Relaxed structures: R-3m Ti5Al2C3(0001) on Im-3m Nb(111)

7 cells of Ti5Al2C3(0001) on 3 of Nb(111), with [5-4-10] along [1-21]; the film is strained by −0.4% and −0.4% in the plane and +0.3% along its normal. The learned potential PET-MAD placed the film on the substrate, for up to three pairs of terminations. DFT then relaxed up to 6 Å on each side of the interface, with the rest of the substrate held and the rest of the film rigid, and the same atoms of each slab alone.

The interface (14 Al, 21 C, 39 Nb and 35 Ti atoms), relaxed in r2SCAN+rVV10:
109
Lattice="0 8.0692 0 -6.9882 -4.0346 0 0 0 40.32" pbc="T T F"
Nb -4.662 0.001 6.773
Nb -0.003 0.001 6.773
Nb -2.333 4.036 6.773
Nb -4.658 -2.689 7.468
Nb -2.329 1.345 7.468
Nb 0 5.38 7.468
Nb -6.986 -1.345 8.278
Nb -4.657 2.69 8.278
Nb -2.328 6.724 8.278
Nb -4.662 0.001 9.341
Nb -0.003 0.001 9.341
Nb -2.332 4.035 9.341
Nb -4.662 -2.689 10.255
Nb -2.333 1.345 10.255
Nb -0.003 5.38 10.255
Nb -2.331 -1.345 11.215
Nb -4.66 2.69 11.215
Nb -0.002 2.69 11.215
Nb -4.659 0 12.159
Nb 0 0 12.159
Nb -2.329 4.035 12.159
Nb -2.327 1.338 13.091
Nb -4.638 5.373 13.135
Nb -0.001 5.369 13.074
Nb -6.963 -1.371 14.073
Nb -2.343 -1.348 14.068
Nb -4.648 2.687 14.087
Nb -6.975 -4.025 14.945
Nb -4.64 -0.026 14.937
Nb -2.325 4.002 14.958
Nb -6.972 1.331 15.936
Nb -2.322 1.32 16.041
Nb -4.636 5.379 16.269
Nb -2.469 -1.235 17.008
Nb -0.013 2.481 16.987
Nb -4.468 2.753 17.008
Nb -4.955 0.216 17.481
Nb -1.957 4.171 17.486
Nb -0.035 7.665 17.481
Ti -2.314 1.328 19.585
Ti -6.293 -3.266 19.752
Ti -4.302 -0.994 19.753
Ti -5.321 1.939 19.76
Ti -0.281 3.635 19.763
Ti -3.332 4.218 19.758
Ti -1.332 6.491 19.764
C -0.994 0.195 20.786
C -3.961 0.764 20.786
C -6.971 1.334 20.834
C -1.984 3.049 20.784
C -5.97 -1.548 20.853
C -4.979 3.646 20.852
C -2.982 5.943 20.852
Ti -2.644 -0.377 22.1
Ti -5.628 0.186 22.126
Ti -0.662 1.906 22.099
Ti -3.632 2.479 22.101
Ti -6.649 3.074 22.126
Ti -1.65 4.782 22.128
Ti -4.642 5.371 22.13
C -6.308 -3.273 23.412
C -4.304 -0.967 23.41
C -2.311 1.336 23.404
C -5.305 1.915 23.406
C -0.313 3.64 23.404
C -3.308 4.213 23.409
C -1.316 6.523 23.405
Ti -5.972 -1.541 24.488
Ti -0.981 0.188 24.488
Ti -3.976 0.764 24.488
Ti -6.971 1.341 24.488
Ti -1.979 3.07 24.488
Ti -4.974 3.646 24.488
Ti -2.977 5.952 24.488
Al -2.644 -0.387 26.776
Al -5.638 0.19 26.776
Al -0.647 1.919 26.776
Al -3.642 2.495 26.776
Al -6.637 3.071 26.776
Al -1.645 4.801 26.776
Al -4.64 5.377 26.776
Ti -5.97 -1.539 29.027
Ti -0.978 0.19 29.027
Ti -3.973 0.766 29.027
Ti -6.968 1.342 29.027
Ti -1.977 3.071 29.027
Ti -4.972 3.648 29.027
Ti -2.975 5.953 29.027
C -6.302 -3.269 30.173
C -4.305 -0.963 30.173
C -2.309 1.342 30.173
C -5.303 1.919 30.173
C -0.312 3.648 30.173
C -3.307 4.224 30.173
C -1.31 6.53 30.173
Ti -2.641 -0.386 31.337
Ti -5.636 0.19 31.337
Ti -0.644 1.919 31.337
Ti -3.639 2.495 31.337
Ti -6.634 3.072 31.337
Ti -1.643 4.801 31.337
Ti -4.638 5.377 31.337
Al -5.964 -1.539 33.571
Al -0.973 0.19 33.571
Al -3.968 0.767 33.571
Al -6.963 1.343 33.571
Al -1.971 3.072 33.571
Al -4.966 3.649 33.571
Al -2.969 5.954 33.571

The strained slab of R-3m Ti5Al2C3(0001) alone (14 Al, 21 C and 35 Ti atoms), relaxed in r2SCAN+rVV10:
70
Lattice="0 8.0692 0 -6.9882 -4.0346 0 0 0 26.88" pbc="T T F"
Ti -6.321 -3.282 6.547
Ti -4.324 -0.977 6.548
Ti -2.327 1.329 6.547
Ti -5.322 1.905 6.548
Ti -0.331 3.634 6.548
Ti -3.326 4.21 6.548
Ti -1.329 6.516 6.548
C -5.989 -1.544 7.584
C -0.997 0.185 7.583
C -3.992 0.761 7.583
C -6.987 1.337 7.583
C -1.995 3.067 7.583
C -4.99 3.643 7.583
C -2.994 5.948 7.583
Ti -2.66 -0.392 8.908
Ti -5.655 0.184 8.909
Ti -0.663 1.913 8.909
Ti -3.658 2.49 8.908
Ti -6.653 3.066 8.908
Ti -1.661 4.795 8.908
Ti -4.656 5.371 8.908
C -6.318 -3.275 10.191
C -4.322 -0.97 10.191
C -2.325 1.336 10.191
C -5.32 1.912 10.191
C -0.329 3.641 10.191
C -3.323 4.218 10.191
C -1.327 6.523 10.191
Ti -5.986 -1.542 11.269
Ti -0.994 0.187 11.269
Ti -3.989 0.764 11.269
Ti -6.984 1.34 11.269
Ti -1.992 3.069 11.269
Ti -4.987 3.646 11.269
Ti -2.991 5.951 11.269
Al -2.657 -0.387 13.557
Al -5.652 0.189 13.557
Al -0.66 1.918 13.557
Al -3.655 2.495 13.557
Al -6.65 3.071 13.557
Al -1.659 4.8 13.557
Al -4.654 5.377 13.557
Ti -5.984 -1.54 15.808
Ti -0.992 0.189 15.808
Ti -3.987 0.766 15.808
Ti -6.982 1.342 15.808
Ti -1.99 3.071 15.808
Ti -4.985 3.647 15.808
Ti -2.989 5.953 15.808
C -6.315 -3.269 16.954
C -4.319 -0.964 16.954
C -2.322 1.342 16.954
C -5.317 1.918 16.954
C -0.325 3.647 16.954
C -3.32 4.224 16.954
C -1.324 6.529 16.954
Ti -2.654 -0.387 18.117
Ti -5.649 0.189 18.117
Ti -0.658 1.919 18.117
Ti -3.653 2.495 18.117
Ti -6.648 3.071 18.117
Ti -1.656 4.801 18.117
Ti -4.651 5.377 18.117
Al -5.978 -1.539 20.352
Al -0.986 0.19 20.352
Al -3.981 0.766 20.352
Al -6.976 1.343 20.352
Al -1.984 3.072 20.352
Al -4.979 3.648 20.352
Al -2.983 5.954 20.352

The interface (14 Al, 21 C, 39 Nb and 35 Ti atoms), relaxed in r2SCAN+rVV10:
109
Lattice="0 8.0692 0 -6.9882 -4.0346 0 0 0 40.32" pbc="T T F"
Nb -4.662 0.001 6.88
Nb -0.003 0.001 6.88
Nb -2.333 4.036 6.88
Nb -4.658 -2.689 7.574
Nb -2.329 1.345 7.574
Nb 0 5.38 7.574
Nb -6.986 -1.345 8.385
Nb -4.657 2.69 8.385
Nb -2.328 6.724 8.385
Nb -4.662 0.001 9.448
Nb -0.003 0.001 9.448
Nb -2.332 4.035 9.448
Nb -4.662 -2.689 10.362
Nb -2.333 1.345 10.362
Nb -0.003 5.38 10.362
Nb -2.331 -1.345 11.321
Nb -4.66 2.69 11.321
Nb -0.002 2.69 11.321
Nb -4.659 0 12.265
Nb 0 0 12.265
Nb -2.329 4.035 12.265
Nb -6.972 1.334 13.213
Nb -2.317 1.327 13.178
Nb -4.647 5.369 13.153
Nb -4.652 2.638 14.191
Nb -0.01 2.703 14.183
Nb -2.276 6.716 14.203
Nb -4.627 0.003 15.095
Nb -6.986 3.993 15.095
Nb -2.294 4.008 15.071
Nb -4.64 5.351 15.899
Nb -2.301 1.346 16.135
Nb -6.959 1.315 16.24
Nb -4.669 2.448 17.126
Nb -0.158 2.792 17.138
Nb -2.095 6.82 17.148
Nb -6.526 -3.714 17.729
Nb -4.56 -0.569 17.716
Nb -2.817 4.224 17.693
Al -2.319 1.344 19.101
Al -5.372 1.05 19.685
Al -1.072 4.099 19.699
Al -0.589 6.93 19.711
Al -6.111 -1.858 19.768
Al -4.588 3.691 19.767
Al -3.212 6.213 19.767
Ti -3.66 0.169 21.855
Ti -0.648 0.785 21.858
Ti -2.685 3.087 21.863
Ti -4.663 -2.687 21.999
Ti -6.642 -0.351 21.988
Ti -5.693 2.5 21.983
Ti -1.649 5.924 21.989
C -3.989 1.915 23.047
C -4.974 -0.946 23.099
C -1.997 -0.374 23.05
C -1.006 2.496 23.052
C -6.01 4.239 23.097
C -2.996 4.783 23.102
C -0.001 5.383 23.154
Ti -6.335 -2.106 24.237
Ti -3.319 -1.528 24.236
Ti -5.3 0.774 24.244
Ti -2.332 1.347 24.187
Ti -4.329 3.64 24.237
Ti -1.343 4.206 24.248
Ti -0.347 7.133 24.244
Al -4.668 -2.682 26.511
Al -6.665 -0.377 26.511
Al -3.67 0.2 26.511
Al -0.675 0.776 26.511
Al -5.667 2.505 26.511
Al -2.672 3.082 26.511
Al -1.673 5.964 26.511
Ti -6.331 -2.106 28.8
Ti -3.336 -1.529 28.8
Ti -5.332 0.776 28.8
Ti -2.337 1.353 28.8
Ti -4.334 3.658 28.8
Ti -1.339 4.234 28.8
Ti -0.341 7.116 28.8
C -5 -0.954 29.879
C -2.005 -0.377 29.879
C -4.002 1.928 29.879
C -1.007 2.505 29.879
C -5.998 4.234 29.879
C -3.003 4.81 29.879
C -0.009 5.387 29.879
Ti -4.667 -2.68 31.162
Ti -6.664 -0.374 31.162
Ti -3.669 0.202 31.162
Ti -0.674 0.779 31.162
Ti -5.666 2.508 31.162
Ti -2.671 3.084 31.162
Ti -1.672 5.966 31.162
C -6.33 -2.106 32.48
C -3.335 -1.53 32.48
C -5.331 0.776 32.48
C -2.337 1.352 32.48
C -4.333 3.658 32.48
C -1.338 4.234 32.48
C -0.34 7.116 32.48
Ti -4.999 -0.952 33.536
Ti -2.004 -0.376 33.536
Ti -4.001 1.93 33.536
Ti -1.006 2.506 33.536
Ti -5.998 4.235 33.536
Ti -3.003 4.812 33.536
Ti -0.008 5.388 33.536

The strained slab of R-3m Ti5Al2C3(0001) alone (14 Al, 21 C and 35 Ti atoms), relaxed in r2SCAN+rVV10:
70
Lattice="0 8.0692 0 -6.9882 -4.0346 0 0 0 26.88" pbc="T T F"
Al -6.317 -2.111 6.527
Al -3.322 -1.535 6.527
Al -5.318 0.771 6.527
Al -2.324 1.347 6.527
Al -4.321 3.652 6.527
Al -1.325 4.229 6.527
Al -0.327 7.111 6.527
Ti -4.658 -2.682 8.747
Ti -6.655 -0.376 8.747
Ti -3.66 0.2 8.747
Ti -0.665 0.777 8.747
Ti -5.656 2.506 8.747
Ti -2.661 3.082 8.747
Ti -1.663 5.964 8.747
C -4.99 -0.954 9.912
C -1.995 -0.377 9.912
C -6.987 1.352 9.912
C -3.992 1.928 9.912
C -0.997 2.504 9.912
C -5.989 4.234 9.912
C -2.994 4.81 9.912
Ti -6.322 -2.108 11.049
Ti -3.327 -1.532 11.049
Ti -5.324 0.774 11.049
Ti -2.329 1.35 11.049
Ti -4.326 3.656 11.049
Ti -1.331 4.232 11.049
Ti -0.333 7.114 11.049
Al -4.662 -2.681 13.325
Al -6.658 -0.375 13.325
Al -3.663 0.201 13.325
Al -0.668 0.778 13.325
Al -5.66 2.507 13.325
Al -2.665 3.083 13.325
Al -1.667 5.965 13.325
Ti -6.324 -2.104 15.614
Ti -3.329 -1.528 15.614
Ti -5.326 0.777 15.614
Ti -2.331 1.354 15.614
Ti -4.327 3.659 15.614
Ti -1.332 4.236 15.614
Ti -0.334 7.118 15.614
C -4.993 -0.952 16.693
C -1.998 -0.376 16.693
C -3.995 1.93 16.693
C -1 2.506 16.693
C -5.992 4.235 16.693
C -2.997 4.812 16.693
C -0.002 5.388 16.693
Ti -4.66 -2.678 17.976
Ti -6.657 -0.373 17.976
Ti -3.662 0.204 17.976
Ti -0.667 0.78 17.976
Ti -5.659 2.509 17.976
Ti -2.664 3.085 17.976
Ti -1.665 5.967 17.976
C -6.323 -2.105 19.294
C -3.328 -1.528 19.294
C -5.325 0.777 19.294
C -2.33 1.354 19.294
C -4.326 3.659 19.294
C -1.331 4.236 19.294
C -0.333 7.117 19.294
Ti -4.993 -0.951 20.351
Ti -1.998 -0.374 20.351
Ti -3.994 1.931 20.351
Ti -0.999 2.508 20.351
Ti -5.991 4.237 20.351
Ti -2.996 4.813 20.351
Ti -0.001 5.39 20.351

The interface (14 Al, 21 C, 39 Nb and 35 Ti atoms), relaxed in r2SCAN+rVV10:
109
Lattice="0 8.0692 0 -6.9882 -4.0346 0 0 0 40.32" pbc="T T F"
Nb -4.662 0.001 6.861
Nb -0.003 0.001 6.861
Nb -2.333 4.036 6.861
Nb -4.658 -2.689 7.555
Nb -2.329 1.345 7.555
Nb 0 5.38 7.555
Nb -6.986 -1.345 8.365
Nb -4.657 2.69 8.365
Nb -2.328 6.724 8.365
Nb -4.662 0.001 9.428
Nb -0.003 0.001 9.428
Nb -2.332 4.035 9.428
Nb -4.662 -2.689 10.343
Nb -2.333 1.345 10.343
Nb -0.003 5.38 10.343
Nb -2.331 -1.345 11.302
Nb -4.66 2.69 11.302
Nb -0.002 2.69 11.302
Nb -4.659 0 12.246
Nb 0 0 12.246
Nb -2.329 4.035 12.246
Nb -2.314 1.341 13.135
Nb -6.969 1.337 13.19
Nb -4.635 5.381 13.16
Nb -6.936 -1.323 14.17
Nb -4.671 2.695 14.163
Nb -2.293 6.687 14.185
Nb -4.639 -0.024 15.081
Nb -6.941 4.021 15.053
Nb -2.285 4.06 15.079
Nb -2.291 1.345 15.877
Nb -4.636 5.357 16.113
Nb -6.937 1.34 16.221
Nb -6.766 -1.22 17.101
Nb -4.811 2.781 17.113
Nb -2.291 6.474 17.128
Nb -4.101 0.217 17.714
Nb -0.41 0.325 17.673
Nb -2.348 3.458 17.71
Al -4.649 5.365 19.084
Al -5.932 0.088 19.665
Al -0.807 2.115 19.748
Al -6.413 2.902 19.676
Al -1.636 5.111 19.696
Al -2.317 -0.332 19.751
Al -3.763 2.223 19.754
Ti -6.333 -3.262 21.87
Ti -4.307 -0.964 21.86
Ti -3.336 4.203 21.868
Ti -2.331 1.34 21.989
Ti -5.338 1.89 21.974
Ti -0.347 3.668 21.975
Ti -1.301 6.528 21.984
C -5.978 -1.542 22.984
C -0.976 0.202 23.026
C -3.994 0.742 23.021
C -2.017 3.084 23.021
C -4.992 3.657 22.989
C -3.004 5.949 22.987
C -6.987 1.341 23.066
Ti -2.663 -0.394 24.31
Ti -5.648 0.177 24.311
Ti -0.655 1.922 24.309
Ti -3.664 2.501 24.308
Ti -6.644 3.083 24.314
Ti -1.677 4.802 24.312
Ti -4.656 5.378 24.277
C -6.319 -3.268 25.597
C -4.323 -0.962 25.597
C -2.326 1.343 25.597
C -5.321 1.919 25.597
C -0.329 3.649 25.597
C -3.324 4.225 25.597
C -1.328 6.53 25.597
Ti -5.987 -1.539 26.68
Ti -0.995 0.19 26.68
Ti -3.99 0.766 26.68
Ti -6.985 1.343 26.68
Ti -1.993 3.072 26.68
Ti -4.988 3.648 26.68
Ti -2.992 5.954 26.68
Al -2.658 -0.385 28.969
Al -5.653 0.192 28.969
Al -0.661 1.921 28.969
Al -3.656 2.497 28.969
Al -6.651 3.074 28.969
Al -1.66 4.803 28.969
Al -4.655 5.379 28.969
Ti -5.986 -1.538 31.229
Ti -0.994 0.191 31.229
Ti -3.989 0.767 31.229
Ti -6.984 1.343 31.229
Ti -1.992 3.073 31.229
Ti -4.987 3.649 31.229
Ti -2.991 5.954 31.229
C -6.319 -3.268 32.376
C -4.322 -0.963 32.376
C -2.326 1.343 32.376
C -5.321 1.919 32.376
C -0.329 3.648 32.376
C -3.324 4.225 32.376
C -1.327 6.53 32.376
Ti -2.659 -0.387 33.532
Ti -5.654 0.189 33.532
Ti -0.662 1.918 33.532
Ti -3.657 2.495 33.532
Ti -6.652 3.071 33.532
Ti -1.661 4.8 33.532
Ti -4.655 5.376 33.532

The strained slab of R-3m Ti5Al2C3(0001) alone (14 Al, 21 C and 35 Ti atoms), relaxed in r2SCAN+rVV10:
70
Lattice="0 8.0692 0 -6.9882 -4.0346 0 0 0 26.88" pbc="T T F"
Al -2.652 -0.39 6.521
Al -5.647 0.186 6.521
Al -0.655 1.915 6.521
Al -3.651 2.492 6.521
Al -6.645 3.068 6.521
Al -1.654 4.797 6.522
Al -4.649 5.373 6.521
Ti -6.324 -3.276 8.758
Ti -4.328 -0.971 8.758
Ti -2.331 1.335 8.758
Ti -5.326 1.911 8.758
Ti -0.334 3.64 8.758
Ti -3.329 4.217 8.758
Ti -1.333 6.522 8.758
C -5.989 -1.538 9.853
C -0.998 0.192 9.853
C -3.993 0.768 9.853
C -6.987 1.344 9.853
C -1.996 3.073 9.853
C -4.991 3.65 9.853
C -2.994 5.955 9.853
Ti -2.659 -0.386 11.135
Ti -5.654 0.19 11.135
Ti -0.662 1.919 11.135
Ti -3.657 2.496 11.135
Ti -6.652 3.072 11.135
Ti -1.661 4.801 11.135
Ti -4.655 5.378 11.135
C -6.318 -3.27 12.431
C -4.321 -0.964 12.431
C -2.325 1.341 12.431
C -5.32 1.918 12.431
C -0.328 3.647 12.431
C -3.323 4.223 12.431
C -1.326 6.529 12.431
Ti -5.985 -1.541 13.514
Ti -0.994 0.188 13.514
Ti -3.989 0.765 13.514
Ti -6.984 1.341 13.514
Ti -1.992 3.07 13.514
Ti -4.987 3.647 13.514
Ti -2.99 5.952 13.514
Al -2.657 -0.386 15.802
Al -5.652 0.19 15.802
Al -0.66 1.919 15.802
Al -3.655 2.496 15.802
Al -6.65 3.072 15.802
Al -1.659 4.801 15.802
Al -4.653 5.378 15.802
Ti -5.984 -1.54 18.063
Ti -0.993 0.189 18.063
Ti -3.988 0.765 18.063
Ti -6.983 1.342 18.063
Ti -1.991 3.071 18.063
Ti -4.986 3.647 18.063
Ti -2.99 5.953 18.063
C -6.318 -3.27 19.21
C -4.321 -0.964 19.21
C -2.325 1.341 19.21
C -5.319 1.917 19.21
C -0.328 3.647 19.21
C -3.323 4.223 19.21
C -1.326 6.528 19.21
Ti -2.658 -0.389 20.365
Ti -5.653 0.187 20.365
Ti -0.661 1.916 20.365
Ti -3.656 2.493 20.365
Ti -6.651 3.069 20.365
Ti -1.659 4.798 20.365
Ti -4.654 5.375 20.365
